Relaxed structures: Zn0.6875Cd0.3125S0.3125Se0.6875/GaAs0.125P0.5Sb0.375 on Ge(110)

Each layer is strained to the substrate's lattice, and an alloy is one quasirandom cell.

Bulk Zn0.6875Cd0.3125S0.3125Se0.6875, strained in its (110) plane (5 Cd, 5 S, 11 Se and 11 Zn atoms), relaxed in r2SCAN+rVV10:
32
Lattice="7.9903 0 0 0 11.3 0 0 0 8.1366" pbc="T T T"
Se 5.945 4.253 1.011
Se 2.014 4.468 1.012
Zn 7.93 5.723 1.016
S 1.892 9.791 1.017
S 6.088 9.767 1.025
Zn 7.968 11.112 1.019
Cd 4.004 11.203 0.961
Zn 4.028 5.797 1.087
Se 7.893 1.317 2.917
S 3.994 7.232 2.912
Cd 1.988 2.845 3.026
Zn 6.002 2.83 3.028
Zn 2.032 8.525 3.027
Zn 5.959 8.478 2.965
Se 7.982 7.11 3.055
Se 4.087 1.328 3.157
Cd 4.074 5.842 5.018
Se 6.081 4.155 5.088
Se 1.924 4.384 5.1
Zn 7.932 5.74 5.089
Se 5.886 9.723 5.081
S 2.128 9.754 5.086
Cd 0.048 11.189 5.085
Zn 3.972 11.212 5.149
S 4.099 1.332 7.009
Zn 5.937 2.782 7.131
Se 7.98 7.104 7.119
Zn 1.973 8.549 7.136
Cd 2.06 2.8 7.152
Se 3.998 7.203 7.249
Zn 6.018 8.524 7.204
Se 7.898 1.33 7.256

Bulk GaAs0.125P0.5Sb0.375, strained in its (110) plane (2 As, 16 Ga, 8 P and 6 Sb atoms), relaxed in r2SCAN+rVV10:
32
Lattice="7.9903 0 0 0 11.3 0 0 0 8.1301" pbc="T T T"
Ga 0.078 0.236 1.018
Ga 3.922 5.427 1.018
P 1.95 4.145 1.057
As 6.038 4.158 1.05
As 1.935 9.964 1.061
Sb 6.031 9.95 1.083
Ga 3.893 0.083 1.198
Ga 0.075 5.575 1.163
P 0.039 1.487 3.061
P 3.945 1.495 3.072
Ga 1.982 2.834 3.057
Ga 6.002 2.753 3.096
P 0.083 6.961 3.071
Sb 3.961 6.989 3.06
Ga 6.18 8.298 3.05
Ga 1.854 8.54 3.102
Ga 3.842 0.034 4.913
Ga 0.027 5.527 4.947
P 1.961 4.153 5.044
P 6.046 4.153 5.037
Sb 6.023 9.945 5.021
P 1.929 9.976 5.024
Ga 0.115 0.186 5.071
Ga 3.99 5.383 5.07
Ga 1.979 8.709 7.048
Sb 3.974 1.45 7.105
P 0.06 1.488 7.095
Ga 6.153 2.873 7.056
Ga 1.876 2.956 7.111
Sb 0.044 6.996 7.105
Sb 3.922 6.986 7.094
Ga 5.975 8.489 7.12

A superlattice of the two layers (4 As, 10 Cd, 32 Ga, 16 P, 10 S, 12 Sb, 22 Se and 22 Zn atoms), relaxed in r2SCAN:
128
Lattice="7.9903 0 0 0 11.3 0 0 0 32.5333" pbc="T T T"
Zn 7.986 11.266 0.747
Se 1.979 4.269 0.903
Se 5.987 4.168 1.032
S 1.843 9.779 0.993
Cd 3.989 11.155 1.049
Zn 7.965 5.644 1.102
Zn 3.999 5.662 1.102
S 6.138 9.781 1.065
Se 7.886 1.198 2.855
S 3.988 7.131 2.916
Cd 1.994 2.691 2.966
Zn 6.018 2.713 3.036
Zn 2.026 8.438 3.01
Zn 5.966 8.383 2.956
Se 0.004 7.022 3.117
Se 4.104 1.229 3.272
Se 1.938 4.267 5.032
Cd 4.082 5.744 5.03
Cd 0.04 11.089 5.046
Se 6.095 4.059 5.095
Zn 7.956 5.633 5.136
Se 5.886 9.61 5.088
S 2.128 9.659 5.089
Zn 3.977 11.104 5.235
S 4.108 1.233 7.082
Cd 2.065 2.71 7.111
Zn 5.952 2.68 7.143
Zn 1.974 8.459 7.143
Se 7.91 1.222 7.237
Se 0.005 6.991 7.162
Zn 6.023 8.403 7.199
Se 3.993 7.095 7.259
S 6.094 9.67 9.14
Se 5.958 4.14 9.17
Se 2.021 4.327 9.158
Zn 7.951 5.606 9.195
Zn 4.027 5.669 9.219
S 1.895 9.698 9.164
Zn 7.971 11.022 9.16
Cd 4.009 11.112 9.182
S 3.994 7.13 11.025
Se 7.882 1.178 11.097
Zn 5.962 8.374 11.06
Cd 1.98 2.7 11.178
Zn 6.01 2.721 11.193
Se 7.986 6.999 11.229
Zn 2.03 8.421 11.166
Se 4.098 1.218 11.392
Cd 4.07 5.713 13.096
Se 6.08 4.048 13.246
S 2.132 9.649 13.229
Se 5.87 9.598 13.172
Se 1.941 4.242 13.253
Zn 7.96 5.596 13.253
Cd 0.036 11.06 13.301
Zn 3.968 11.111 13.405
S 4.072 1.248 15.294
Se 0.04 6.983 15.293
Zn 6.005 8.357 15.252
Zn 1.984 8.552 15.329
Se 7.934 1.363 15.375
Zn 5.922 2.754 15.366
Cd 2.098 2.854 15.449
Se 3.947 7.037 15.361
As 5.992 4.225 17.307
Ga 3.951 5.571 17.336
Sb 6.021 9.928 17.258
As 1.966 9.996 17.315
Ga 3.931 0.12 17.399
Ga 0.034 5.634 17.393
Ga 0.061 0.155 17.511
P 1.982 4.317 17.451
P 3.946 1.59 19.256
P 0.067 7.075 19.281
Ga 6.172 8.426 19.332
P 0.039 1.603 19.38
Ga 5.99 2.872 19.371
Ga 1.993 2.957 19.374
Sb 3.969 7.121 19.37
Ga 1.862 8.65 19.377
Ga 3.839 0.136 21.119
Ga 0.023 5.636 21.17
P 6.046 4.255 21.313
Ga 3.987 5.471 21.344
P 1.924 10.085 21.296
Sb 6.028 10.068 21.302
Ga 0.118 0.305 21.377
P 1.954 4.256 21.352
Sb 3.968 1.552 23.318
Ga 6.148 2.976 23.326
Sb 0.038 7.108 23.331
Ga 1.978 8.814 23.314
P 0.057 1.597 23.385
Ga 1.873 3.062 23.4
Sb 3.923 7.099 23.356
Ga 5.972 8.604 23.402
Ga 0.069 0.329 25.412
P 1.951 4.275 25.443
As 6.03 4.275 25.434
Ga 3.923 5.553 25.418
Ga 3.89 0.184 25.539
Ga 0.065 5.692 25.524
Sb 6.025 10.044 25.519
As 1.932 10.064 25.454
P 0.039 1.611 27.419
P 3.938 1.601 27.405
Ga 1.986 2.956 27.418
P 0.072 7.071 27.438
Ga 5.991 2.861 27.465
Sb 3.95 7.089 27.478
Ga 6.166 8.398 27.508
Ga 1.847 8.643 27.498
Ga 3.834 0.141 29.237
Ga 0.009 5.652 29.317
Ga 0.106 0.305 29.398
P 1.952 4.278 29.399
P 6.04 4.267 29.409
P 1.918 10.086 29.414
Ga 3.992 5.511 29.514
Sb 6.017 10.073 29.47
Ga 1.855 2.948 31.345
Ga 6.134 2.897 31.348
Sb 3.968 1.504 31.433
Ga 1.957 8.706 31.381
P 0.027 1.496 31.455
Sb 0.002 7.057 31.498
Sb 3.96 7.112 31.559
Ga 5.999 8.621 31.588
